Relaxed point defects in Hf2SiGeO8 (I-4)

Each is one defect in a periodic cell, named by the atoms that it adds and removes. Nearby atoms may have rearranged, and its site needn't be the most stable one. Unless it was free, the lattice is the bulk crystal's, which may come from another functional.

One interstitial Ne atom (Ge8Hf16NeO64Si8, charge -2), loosely relaxed in r2SCAN:
97
Lattice="-9.5772 0 0 0 -9.5772 0 -4.7886 -4.7886 10.4939" pbc="T T T"
Si -9.564 -9.576 0.021
Si -4.775 -9.495 0.026
Hf -7.233 -7.213 0.032
Hf -7.192 -2.425 0.038
Hf -2.343 -2.383 0.009
O -0.888 -8.417 0.784
O -5.589 -8.34 0.848
O -3.987 -6.076 0.814
O -8.754 -5.884 0.816
O -0.841 -3.592 0.781
O -8.746 -1.201 0.819
O -5.822 -4.053 0.881
O -3.76 -0.891 0.932
O -8.178 -8.11 1.626
O -6.153 -1.7 1.63
O -1.57 -6.077 1.738
O -3.169 -8.139 1.811
O -6.404 -6.28 1.848
O -8.058 -3.429 1.777
O -3.252 -3.423 1.755
O -1.537 -1.372 1.781
Ge -7.151 -9.587 2.541
Ge -2.415 -9.578 2.526
Ge -7.1 -4.768 2.467
Hf -9.556 -7.137 2.62
Ge -2.401 -4.763 2.592
Hf -4.764 -7.191 2.7
Hf -9.569 -2.376 2.696
Hf -4.76 -2.377 2.77
O -10.662 -8.755 3.443
O -8.458 -5.553 3.443
O -3.663 -10.375 3.54
O -3.711 -5.555 3.488
O -10.654 -3.981 3.48
O -5.858 -3.985 3.513
O -8.668 -10.447 3.569
O -5.663 -8.684 3.616
O -5.956 -11.171 4.446
O -8.366 -7.97 4.398
O -10.819 -11.2 4.455
O -3.517 -7.93 4.473
O -10.729 -6.359 4.454
O -5.944 -6.357 4.494
O -8.383 -3.196 4.467
O -3.594 -3.202 4.497
Si -7.171 -11.963 5.25
Hf -9.581 -9.61 5.189
Hf -4.76 -9.506 5.246
Si -7.167 -7.191 5.229
Hf -9.537 -4.782 5.22
Si -11.976 -11.978 5.306
Si -11.917 -7.148 5.282
Hf -4.791 -4.793 5.268
O -7.955 -10.77 6.083
O -3.181 -10.77 6.126
O -11.135 -8.353 6.104
O -6.388 -8.366 6.106
O -7.979 -6 6.069
O -3.165 -5.954 6.094
O -11.158 -3.608 6.093
O -6.379 -3.591 6.085
O -10.371 -10.651 6.984
O -5.587 -10.626 7.023
O -8.755 -8.55 6.997
O -3.967 -8.504 7.028
O -10.374 -5.835 7.014
O -8.768 -3.743 7.013
O -3.97 -3.722 7.028
O -5.581 -5.834 7.055
Ge -9.575 -7.205 7.789
Ge -9.592 -11.986 7.868
Ge -4.793 -11.968 7.874
Hf -11.957 -9.602 7.863
Hf -7.187 -9.597 7.861
Ge -4.779 -7.183 7.898
Hf -11.964 -4.793 7.885
Hf -7.193 -4.788 7.866
O -10.929 -12.8 8.708
O -6.128 -12.795 8.709
O -13.04 -11.167 8.74
O -8.229 -11.193 8.693
O -10.9 -8.005 8.704
O -6.119 -8.004 8.736
O -13.009 -6.38 8.736
O -8.226 -6.405 8.691
O -10.745 -10.493 9.55
O -13.196 -13.573 9.639
O -8.393 -13.524 9.624
O -5.968 -10.405 9.644
O -13.182 -8.768 9.633
O -8.333 -8.922 9.688
O -5.963 -5.615 9.678
O -10.782 -5.51 9.703
Si -9.588 -9.746 10.45
Ne -9.535 -7.251 10.381
Hf -7.179 -11.974 10.487
Si -4.802 -9.556 10.459

One interstitial Ne atom (Ge8Hf16NeO64Si8, charge -1, atomic moments summing to 0.9 μB), loosely relaxed in r2SCAN:
97
Lattice="-9.5772 0 0 0 -9.5772 0 -4.7886 -4.7886 10.4939" pbc="T T T"
Si -9.567 -9.573 0.013
Si -4.77 -9.492 0.023
Hf -7.213 -7.212 0.02
Hf -7.21 -2.416 0.027
Hf -2.336 -2.391 0.008
O -0.845 -8.396 0.801
O -3.991 -6.069 0.832
O -8.759 -5.943 0.814
O -0.825 -3.596 0.794
O -8.748 -1.197 0.818
O -5.588 -8.344 0.852
O -5.802 -3.991 0.92
O -3.779 -0.897 0.95
O -8.094 -8.186 1.705
O -1.562 -6.077 1.741
O -6.242 -1.559 1.714
O -3.163 -8.141 1.811
O -6.403 -6.263 1.831
O -8.048 -3.431 1.773
O -3.249 -3.421 1.761
O -1.535 -1.372 1.779
Ge -7.152 -9.594 2.542
Ge -2.421 -9.587 2.525
Ge -7.104 -4.768 2.485
Hf -9.56 -7.153 2.627
Ge -2.401 -4.767 2.598
Hf -4.777 -7.196 2.677
Hf -9.56 -2.379 2.68
Hf -4.765 -2.385 2.76
O -10.658 -8.774 3.442
O -8.464 -5.557 3.44
O -8.556 -10.404 3.508
O -3.674 -10.381 3.537
O -5.768 -8.759 3.531
O -3.717 -5.57 3.481
O -10.651 -3.973 3.476
O -5.858 -3.986 3.521
O -10.771 -11.192 4.449
O -8.379 -7.965 4.41
O -10.745 -6.374 4.432
O -5.953 -11.182 4.452
O -3.573 -7.95 4.461
O -5.943 -6.388 4.472
O -8.389 -3.18 4.455
O -3.588 -3.195 4.476
Hf -9.572 -9.592 5.2
Si -7.171 -7.188 5.235
Hf -9.546 -4.783 5.217
Si -11.959 -11.971 5.283
Si -7.174 -11.971 5.257
Hf -4.771 -9.539 5.252
Si -11.943 -7.167 5.255
Hf -4.787 -4.798 5.264
O -7.958 -10.763 6.073
O -3.176 -10.767 6.104
O -11.146 -8.366 6.078
O -6.385 -8.377 6.088
O -7.977 -5.993 6.067
O -3.172 -5.971 6.084
O -11.16 -3.606 6.081
O -6.383 -3.599 6.086
O -10.371 -10.645 6.99
O -5.587 -10.633 7.022
O -8.757 -8.544 7.001
O -3.969 -8.516 7.028
O -10.375 -5.835 7.008
O -5.586 -5.841 7.044
O -8.766 -3.737 7.008
O -3.971 -3.73 7.025
Ge -9.574 -7.196 7.797
Ge -9.586 -11.981 7.867
Ge -4.787 -11.973 7.876
Hf -11.956 -9.599 7.861
Hf -7.185 -9.594 7.867
Ge -4.779 -7.186 7.885
Hf -11.961 -4.793 7.879
Hf -7.191 -4.786 7.865
O -10.923 -12.794 8.71
O -6.121 -12.795 8.718
O -13.032 -11.166 8.732
O -8.228 -11.186 8.699
O -10.905 -7.999 8.703
O -6.118 -8 8.734
O -13.016 -6.381 8.738
O -8.23 -6.397 8.7
O -8.386 -13.52 9.63
O -10.752 -10.475 9.585
O -5.967 -10.399 9.649
O -13.185 -13.567 9.653
O -8.337 -8.908 9.703
O -13.17 -8.778 9.657
O -5.972 -5.604 9.683
O -10.789 -5.505 9.709
Ne -9.558 -7.226 10.39
Hf -7.171 -11.967 10.491
Si -9.588 -9.722 10.477
Si -4.794 -9.575 10.475

One interstitial Ne atom (Ge16Hf32NeO128Si16), relaxed in r2SCAN:
193
Lattice="9.5772 9.5772 0 -9.5772 9.5772 0 0 9.5772 10.4939" pbc="T T T"
Hf 2.364 2.387 0
Si -4.767 4.789 0.001
Si -0.021 4.788 0.001
Hf -7.152 7.19 0
Hf 2.356 7.187 0.004
Si -9.564 9.575 0.009
Si -4.801 9.58 0.009
Hf 2.433 11.967 0.004
Ne -2.394 14.366 0.167
O 0.78 3.585 0.817
O -0.815 5.993 0.822
O -3.993 8.378 0.816
O 0.787 8.384 0.83
O 5.588 8.371 0.816
O -5.613 10.768 0.83
O -0.799 10.783 0.816
O 4.002 10.77 0.83
O 8.782 10.776 0.817
O -4.115 13.128 0.772
O 5.604 13.161 0.823
O -0.673 15.604 0.772
O 4.009 15.569 0.817
O 0.825 17.964 0.831
O 3.922 5.977 0.857
O 0.868 13.177 0.857
O -1.584 3.452 1.767
O -3.204 6.126 1.766
O 1.554 6.129 1.777
O -6.361 8.247 1.772
O 3.198 8.24 1.776
O -1.595 8.253 1.772
O -8.004 10.908 1.772
O -3.214 10.913 1.753
O 1.591 10.914 1.776
O 6.384 10.902 1.772
O -6.413 13.023 1.777
O -1.598 13.017 1.8
O 3.235 13.025 1.777
O -3.19 15.714 1.8
O 1.626 15.709 1.777
O -1.574 17.818 1.754
Hf -0.004 2.397 2.623
Ge -2.395 4.789 2.62
Ge 2.382 4.8 2.622
Hf -4.784 7.181 2.623
Hf -0.017 7.19 2.629
Ge -7.183 9.577 2.625
Ge -2.402 9.588 2.63
Ge 2.395 9.577 2.629
Hf -4.817 11.971 2.611
Hf 0.01 11.977 2.63
Hf 4.806 11.965 2.629
Ge 2.407 14.355 2.621
Hf -4.797 16.754 2.63
Hf 0.029 16.761 2.611
Ge -2.386 19.144 2.63
Ge -2.394 14.366 2.696
O -1.059 5.598 3.474
O -3.737 8.771 3.475
O 1.058 8.769 3.484
O -5.85 10.383 3.483
O -1.057 10.393 3.474
O 3.731 10.386 3.484
O -3.756 13.549 3.477
O -8.526 13.559 3.476
O 1.07 13.558 3.487
O 5.848 13.557 3.475
O -5.858 15.174 3.487
O -1.032 15.183 3.476
O 3.738 15.173 3.476
O -3.731 18.339 3.474
O 1.062 18.349 3.483
O -1.052 19.96 3.475
O 1.193 6.386 4.43
O -1.188 7.982 4.422
O 3.601 7.979 4.427
O -3.593 11.165 4.418
O 1.188 11.175 4.427
O 5.977 11.172 4.421
O -5.978 12.758 4.426
O -1.2 12.784 4.422
O 3.596 12.768 4.43
O 8.382 12.763 4.408
O -3.587 15.947 4.422
O 1.191 15.974 4.425
O 5.984 15.969 4.408
O -1.195 17.566 4.418
O 3.599 17.554 4.437
O 1.19 20.755 4.437
Si -2.398 7.19 5.236
Si 2.396 7.184 5.247
Hf 0.005 9.572 5.246
Hf 4.784 9.582 5.246
Si -2.397 11.969 5.24
Si 2.394 11.97 5.247
Si 7.187 11.965 5.236
Hf -9.563 14.352 5.235
Hf -4.796 14.357 5.249
Hf 0.008 14.374 5.249
Hf 4.774 14.38 5.236
Si -2.391 16.762 5.24
Si 2.393 16.762 5.257
Hf 4.786 19.139 5.263
Hf 0.002 19.17 5.263
Si 2.395 21.547 5.258
O 6.387 13.177 6.049
O 7.979 15.554 6.049
O 1.602 8.386 6.072
O -1.586 10.774 6.061
O 3.187 10.768 6.072
O -3.191 13.174 6.061
O 1.592 13.166 6.073
O 3.172 15.535 6.052
O -6.38 15.565 6.073
O -1.597 15.557 6.061
O -3.202 17.957 6.061
O 1.601 17.971 6.08
O 6.403 17.982 6.051
O -1.614 20.327 6.051
O 3.188 20.338 6.081
O 1.617 22.774 6.052
O -0.811 8.502 7.022
O -3.973 10.639 7.006
O 0.805 10.625 7.015
O -5.584 13.297 7.012
O -0.812 13.309 7.011
O 3.992 13.317 7.027
O -8.78 15.415 7.027
O -3.975 15.422 7.011
O 0.796 15.434 7.011
O 5.593 15.455 6.965
O -5.592 18.107 7.015
O -0.815 18.092 7.006
O -3.978 20.229 7.022
O -0.805 22.854 6.965
O 4.001 18.059 7.056
O 0.788 20.25 7.056
Hf 7.183 14.366 7.755
Hf -2.394 9.585 7.851
Hf 2.395 9.577 7.869
Ge -0.013 11.964 7.856
Hf -7.154 14.378 7.857
Hf -2.394 14.365 7.869
Hf 2.366 14.354 7.857
Ge -4.774 16.767 7.857
Ge -0.008 16.764 7.875
Hf -2.394 19.148 7.851
Hf 2.394 19.154 7.865
Ge 4.797 21.544 7.876
Ge -4.776 21.564 7.888
Ge -0.012 26.322 7.888
Ge 4.793 16.705 7.975
Ge -0.004 21.604 7.974
O -1.335 11.152 8.722
O -3.441 12.775 8.719
O 1.309 12.769 8.722
O -6.096 15.963 8.722
O -1.347 15.957 8.719
O 3.332 15.973 8.693
O -8.246 17.562 8.727
O -3.452 17.58 8.722
O 1.297 17.603 8.741
O 6.156 17.6 8.717
O -6.119 20.747 8.727
O -1.367 20.71 8.717
O 3.492 20.705 8.741
O 1.457 22.335 8.692
O -3.419 22.4 8.723
O -1.37 25.486 8.723
O 5.686 15.321 9.528
O -0.896 22.988 9.528
O 3.49 13.576 9.649
O 1.204 10.368 9.667
O -1.215 13.567 9.668
O -3.573 15.165 9.668
O 1.165 15.17 9.667
O 3.586 18.335 9.684
O 8.391 18.344 9.678
O -5.992 18.364 9.667
O -1.208 18.359 9.675
O -3.602 19.965 9.678
O 1.203 19.974 9.684
O 5.997 19.95 9.676
O 3.624 23.139 9.667
O 1.301 24.732 9.65
Hf -2.392 11.969 10.492
Si 4.67 14.374 10.468
Hf -2.396 16.763 10.492
Hf 7.185 16.816 10.488
Si 0.001 19.157 10.486
Si 4.787 19.151 10.486
Hf -2.396 21.493 10.488
Si 0.119 23.935 10.469

One interstitial Ne atom (Ge16Hf32NeO128Si16, charge +1, atomic moments summing to 0.9 μB), relaxed in r2SCAN:
193
Lattice="9.5772 9.5772 0 -9.5772 9.5772 0 0 9.5772 10.4939" pbc="T T T"
Si -4.766 4.789 0.001
Si -0.023 4.789 0.001
Hf 2.353 7.189 0.012
Si -9.564 9.575 0.009
Si -4.802 9.58 0.009
Hf 2.436 11.965 0.011
Ne -2.395 14.366 0.153
O 0.779 3.586 0.816
O -0.816 5.994 0.822
O -3.996 8.378 0.817
O 0.786 8.384 0.831
O 5.586 8.371 0.815
O -5.613 10.768 0.831
O -0.798 10.783 0.815
O 4.002 10.771 0.831
O 8.784 10.777 0.817
O -4.119 13.131 0.771
O 5.603 13.161 0.823
O -0.671 15.601 0.771
O 4.009 15.569 0.817
O 0.825 17.965 0.831
O 3.917 5.977 0.86
O 0.871 13.177 0.859
O -1.585 3.453 1.764
O -3.204 6.126 1.764
O 1.552 6.13 1.776
O -6.362 8.246 1.769
O 3.198 8.241 1.776
O -1.596 8.254 1.769
O -8.004 10.909 1.769
O -3.214 10.914 1.751
O 1.59 10.913 1.775
O 6.384 10.902 1.769
O -6.415 13.023 1.775
O -1.598 13.019 1.794
O 3.236 13.024 1.776
O -3.19 15.713 1.793
O 1.625 15.709 1.774
O -1.574 17.819 1.752
Ge -2.395 4.789 2.618
Ge 2.382 4.802 2.622
Hf -4.782 7.18 2.623
Hf -0.02 7.19 2.631
Ge -7.183 9.578 2.624
Ge -2.403 9.588 2.63
Ge 2.395 9.577 2.632
Hf -4.816 11.97 2.612
Hf 0.007 11.978 2.631
Hf 4.808 11.964 2.631
Hf 9.57 11.975 2.624
Ge 2.407 14.354 2.62
Hf -4.795 16.754 2.632
Hf 0.027 16.762 2.612
Ge -2.386 19.145 2.629
Ge -2.395 14.366 2.692
O -1.06 5.596 3.474
O -3.738 8.773 3.475
O 1.057 8.77 3.486
O -5.852 10.382 3.484
O -1.059 10.392 3.474
O 3.731 10.385 3.486
O -3.755 13.549 3.475
O -8.525 13.559 3.477
O 1.069 13.561 3.487
O 5.847 13.559 3.474
O -5.858 15.171 3.488
O -1.034 15.183 3.474
O 3.736 15.174 3.476
O -3.73 18.34 3.474
O 1.063 18.351 3.483
O -1.052 19.96 3.475
O 1.192 6.387 4.429
O -1.188 7.982 4.419
O 3.601 7.977 4.426
O -3.594 11.166 4.415
O 1.187 11.177 4.426
O 5.977 11.173 4.419
O -5.978 12.755 4.424
O -1.201 12.783 4.419
O 3.596 12.768 4.429
O 8.382 12.762 4.405
O -3.587 15.948 4.419
O 1.19 15.977 4.423
O 5.983 15.971 4.405
O -1.194 17.565 4.416
O 3.6 17.553 4.435
O 1.189 20.756 4.435
Si -2.399 7.19 5.234
Si 2.395 7.184 5.246
Hf 0.005 9.572 5.246
Hf 4.784 9.582 5.246
Si -2.398 11.969 5.238
Si 2.394 11.97 5.246
Si 7.187 11.965 5.234
Hf -9.563 14.353 5.233
Hf -4.793 14.357 5.247
Hf 0.005 14.375 5.246
Hf 4.773 14.379 5.233
Si -2.391 16.763 5.238
Si 2.394 16.762 5.256
Hf 4.788 19.139 5.26
Hf 0 19.17 5.259
Si 2.394 21.547 5.257
O 6.387 13.178 6.048
O 7.978 15.554 6.048
O 1.602 8.385 6.073
O -1.588 10.774 6.062
O 3.187 10.769 6.073
O -3.192 13.172 6.061
O 1.593 13.167 6.073
O 3.172 15.535 6.054
O -6.382 15.565 6.074
O -1.596 15.56 6.062
O -3.2 17.957 6.062
O 1.603 17.971 6.081
O 6.401 17.98 6.051
O -1.613 20.329 6.051
O 3.185 20.339 6.082
O 1.616 22.773 6.054
O -0.812 8.502 7.02
O -3.977 10.637 7.005
O 0.805 10.624 7.013
O -5.584 13.298 7.009
O -0.813 13.31 7.007
O 3.993 13.32 7.026
O -8.782 15.412 7.027
O -3.976 15.422 7.008
O 0.795 15.434 7.008
O 5.593 15.456 6.961
O -5.592 18.108 7.013
O -0.811 18.096 7.005
O -3.977 20.23 7.019
O -0.806 22.854 6.961
O 4.001 18.059 7.055
O 0.788 20.251 7.056
Hf -2.393 9.586 7.848
Hf 7.182 14.367 7.752
Hf -2.396 19.147 7.848
Hf 2.395 9.577 7.866
Ge -4.777 11.969 7.871
Ge -0.016 11.963 7.852
Hf 2.362 14.35 7.852
Hf -7.15 14.382 7.853
Hf -2.394 14.366 7.866
Ge -4.771 16.769 7.853
Ge -0.011 16.763 7.87
Hf 2.395 19.155 7.862
Ge -4.774 21.566 7.886
Ge -0.015 26.321 7.886
Ge 4.799 16.707 7.971
Ge -0.01 21.604 7.972
O -1.336 11.154 8.722
O -3.441 12.775 8.719
O 1.305 12.767 8.722
O -6.094 15.965 8.722
O -1.348 15.958 8.719
O 3.333 15.982 8.694
O -8.247 17.558 8.728
O -3.452 17.579 8.723
O 1.3 17.596 8.741
O 6.156 17.601 8.719
O -1.368 20.709 8.719
O 3.49 20.713 8.741
O -6.119 20.752 8.727
O 1.456 22.328 8.694
O -3.418 22.401 8.724
O -1.371 25.486 8.724
O 5.676 15.322 9.523
O -0.887 22.987 9.523
O 3.482 13.585 9.646
O 1.307 24.724 9.647
O 1.205 10.365 9.665
O -1.216 13.569 9.665
O -3.573 15.163 9.666
O 1.164 15.169 9.665
O 3.583 18.343 9.68
O 8.391 18.346 9.676
O -5.994 18.367 9.665
O -1.204 18.358 9.67
O -3.602 19.964 9.677
O 1.206 19.965 9.68
O 5.993 19.951 9.672
O 3.624 23.139 9.665
Hf -2.391 11.969 10.492
Hf 2.362 11.965 10.492
Si 4.665 14.375 10.469
Hf -7.15 16.768 10.492
Hf -2.398 16.763 10.492
Hf 7.186 16.818 10.488
Si 0.001 19.156 10.488
Si 4.788 19.152 10.488
Hf -2.398 21.491 10.488
Si 0.123 23.934 10.469
